Relaxed structures from a DFT study of F on As's site in GaAs (F-43m)

They can include metastable forms, forms that only their symmetry keeps from distorting, and reference structures, such as a clean host or a free molecule. Many lattices were held, and may come from another functional. Learned potentials proposed many of the starting structures, and made any amorphous part.

A supercell with the defect (107 As, 1 F and 108 Ga atoms, charge +1, net moment 1 μB), relaxed in HSE06:
216
Lattice="0 0 -17.0037 17.0042 0 0 0 -17.0043 0" pbc="T T T"
Ga 14.158 -14.153 -16.991
Ga 2.81 -14.131 -16.979
Ga 5.672 -11.33 -17
Ga 11.325 -11.339 -17.001
Ga 16.996 -11.326 -16.995
Ga 2.837 -8.511 -17
Ga 8.506 -8.501 -17.001
Ga 14.158 -8.514 -17
Ga 5.681 -5.687 -16.995
Ga 11.339 -5.665 -17.001
Ga 16.99 -5.721 -16.987
Ga 8.51 -2.84 -16.999
Ga 14.168 -2.817 -16.985
Ga 11.338 0 -17
As 4.154 -1.426 -15.678
As 1.409 -15.565 -15.582
As 7.07 -15.599 -15.591
As 12.752 -15.586 -15.586
As 9.911 -12.761 -15.586
As 4.257 -12.741 -15.579
As 15.58 -12.742 -15.58
As 1.417 -9.919 -15.582
As 7.088 -9.916 -15.585
As 12.74 -9.924 -15.582
As 4.251 -7.089 -15.586
As 9.918 -7.079 -15.586
As 15.57 -7.111 -15.57
As 1.373 -4.277 -15.578
As 7.079 -4.249 -15.592
As 12.755 -4.249 -15.584
As 9.92 -1.417 -15.586
As 15.617 -1.393 -15.618
Ga 2.812 -17.001 -14.184
Ga 14.181 -17 -14.18
Ga 5.664 -14.175 -14.169
Ga 11.332 -14.174 -14.166
Ga 16.992 -14.155 -14.159
Ga 2.834 -11.331 -14.161
Ga 8.501 -11.339 -14.168
Ga 14.162 -11.333 -14.161
Ga 5.671 -8.504 -14.165
Ga 11.331 -8.5 -14.166
Ga 17.001 -8.514 -14.157
Ga 2.837 -5.675 -14.168
Ga 8.5 -5.664 -14.167
Ga 14.165 -5.669 -14.164
Ga 5.617 -2.834 -14.219
Ga 11.337 -2.833 -14.166
Ga 16.986 -2.817 -14.169
Ga 8.496 -0.006 -14.171
As 4.244 -15.6 -12.767
As 9.914 -15.593 -12.753
As 15.586 -15.586 -12.752
As 7.083 -12.757 -12.754
As 9.917 -9.92 -12.752
As 1.414 -7.084 -12.754
As 7.085 -7.083 -12.753
As 4.242 -4.247 -12.761
As 9.918 -4.249 -12.753
As 15.584 -4.249 -12.755
As 1.414 -1.416 -12.757
As 7.054 -1.427 -12.784
As 12.758 -1.414 -12.759
As 12.749 -12.756 -12.749
As 1.417 -12.748 -12.748
As 4.252 -9.917 -12.749
As 15.582 -9.923 -12.74
As 12.75 -7.084 -12.749
Ga 2.832 -14.177 -11.344
Ga 8.502 -14.172 -11.336
Ga 14.166 -14.173 -11.331
Ga 5.669 -11.339 -11.337
Ga 11.335 -11.337 -11.334
Ga 17.002 -11.339 -11.325
Ga 2.835 -8.498 -11.336
Ga 8.502 -8.503 -11.336
Ga 14.167 -8.499 -11.33
Ga 5.669 -5.664 -11.341
Ga 11.333 -5.666 -11.332
Ga 17.002 -5.665 -11.338
Ga 2.83 -2.832 -11.339
Ga 8.49 -2.832 -11.349
Ga 14.167 -2.832 -11.337
Ga 5.666 -0.004 -11.346
Ga 11.337 -0.003 -11.336
Ga 17.001 0 -11.337
As 1.416 -15.589 -9.922
As 7.083 -15.594 -9.924
As 12.752 -15.592 -9.915
As 4.251 -12.763 -9.927
As 9.919 -12.755 -9.919
As 15.585 -12.76 -9.912
As 1.417 -9.915 -9.92
As 7.086 -9.921 -9.921
As 12.752 -9.92 -9.917
As 4.252 -7.08 -9.922
As 9.919 -7.086 -9.919
As 15.586 -7.079 -9.917
As 1.417 -4.25 -9.922
As 7.085 -4.249 -9.922
As 12.754 -4.248 -9.918
As 4.251 -1.418 -9.923
As 9.918 -1.422 -9.919
As 15.586 -1.417 -9.92
Ga 2.837 -17.002 -8.513
Ga -0.001 -14.18 -8.499
Ga 5.673 -14.171 -8.509
Ga 11.336 -14.172 -8.502
Ga 2.838 -11.338 -8.515
Ga 8.505 -11.336 -8.504
Ga 14.169 -11.338 -8.5
Ga 5.672 -8.5 -8.509
Ga 11.337 -8.502 -8.502
Ga 17.002 -8.499 -8.504
Ga 2.834 -5.667 -8.506
Ga 8.506 -5.666 -8.506
Ga 14.169 -5.663 -8.498
Ga 5.668 -2.834 -8.507
Ga 11.349 -2.832 -8.49
Ga 17 -2.839 -8.51
Ga 8.504 0 -8.504
Ga 14.171 -0.005 -8.496
As 4.249 -15.587 -7.087
As 9.923 -15.593 -7.084
As 15.589 -15.598 -7.071
As 7.088 -12.757 -7.089
As 12.754 -12.756 -7.084
As 1.41 -12.744 -7.096
As 4.255 -9.925 -7.098
As 9.921 -9.92 -7.086
As 15.585 -9.915 -7.088
As 1.421 -7.087 -7.088
As 7.089 -7.085 -7.089
As 12.753 -7.083 -7.085
As 4.256 -4.252 -7.087
As 9.922 -4.249 -7.085
As 15.594 -4.247 -7.076
As 1.419 -1.418 -7.098
As 7.084 -1.42 -7.085
As 12.783 -1.426 -7.055
Ga 5.676 -16.994 -5.676
Ga 8.509 -14.171 -5.673
Ga 14.168 -14.173 -5.665
Ga 2.848 -14.142 -5.69
Ga 5.678 -11.333 -5.678
Ga 11.337 -11.338 -5.669
Ga 17.001 -11.329 -5.672
Ga 2.837 -8.516 -5.682
Ga 8.509 -8.5 -5.671
Ga 14.167 -8.502 -5.67
Ga 5.673 -5.674 -5.673
Ga 11.343 -5.663 -5.668
Ga 16.998 -5.683 -5.676
Ga 2.824 -2.839 -5.693
Ga 8.508 -2.834 -5.668
Ga 0.002 -0.026 -5.671
Ga 11.345 -0.004 -5.666
Ga 14.219 -2.833 -5.617
As 1.373 -15.545 -4.27
As 9.926 -12.761 -4.251
As 4.254 -12.741 -4.254
As 15.578 -12.741 -4.258
As 1.417 -9.919 -4.256
As 7.098 -9.925 -4.256
As 12.75 -9.916 -4.252
As 4.269 -7.115 -4.269
As 9.923 -7.08 -4.252
As 1.457 -4.29 -4.264
As 7.087 -4.253 -4.256
As 9.923 -1.418 -4.251
As 7.087 -15.587 -4.25
As 12.765 -15.599 -4.246
As 15.588 -7.088 -4.25
As 12.763 -4.246 -4.242
As 4.248 -1.444 -4.246
As 15.678 -1.426 -4.154
Ga 3.02 -16.767 -3.023
Ga 2.854 -5.725 -2.85
Ga 14.183 -17 -2.814
Ga 11.344 -14.176 -2.832
Ga 5.688 -14.144 -2.848
Ga 16.978 -14.132 -2.81
Ga 2.836 -11.325 -2.836
Ga 8.515 -11.338 -2.837
Ga 14.162 -11.331 -2.833
Ga 5.682 -8.516 -2.836
Ga 11.337 -8.498 -2.834
Ga 17.001 -8.511 -2.835
Ga 8.507 -5.668 -2.833
Ga 14.171 -5.673 -2.835
Ga 0.055 -2.975 -2.788
Ga 5.694 -2.841 -2.822
Ga 11.34 -2.832 -2.829
Ga 8.513 0.002 -2.837
As 4.27 -4.294 -1.454
F 1.504 -2.339 -1.487
As 9.921 -15.589 -1.416
As 15.578 -15.563 -1.41
As 4.267 -15.548 -1.374
As 1.414 -12.731 -1.416
As 7.093 -12.746 -1.41
As 12.745 -12.746 -1.417
As 4.255 -9.919 -1.417
As 9.919 -9.916 -1.416
As 15.582 -9.919 -1.417
As 1.418 -7.102 -1.417
As 7.089 -7.089 -1.421
As 12.755 -7.084 -1.413
As 9.922 -4.251 -1.417
As 15.582 -4.274 -1.37
As 7.099 -1.419 -1.419
As 12.757 -1.416 -1.414
Ga 0.046 -16.979 -0.05
Ga 2.794 -2.982 -0.051
Ga 8.499 -14.182 0.001
Ga 5.671 -0.028 -0.003
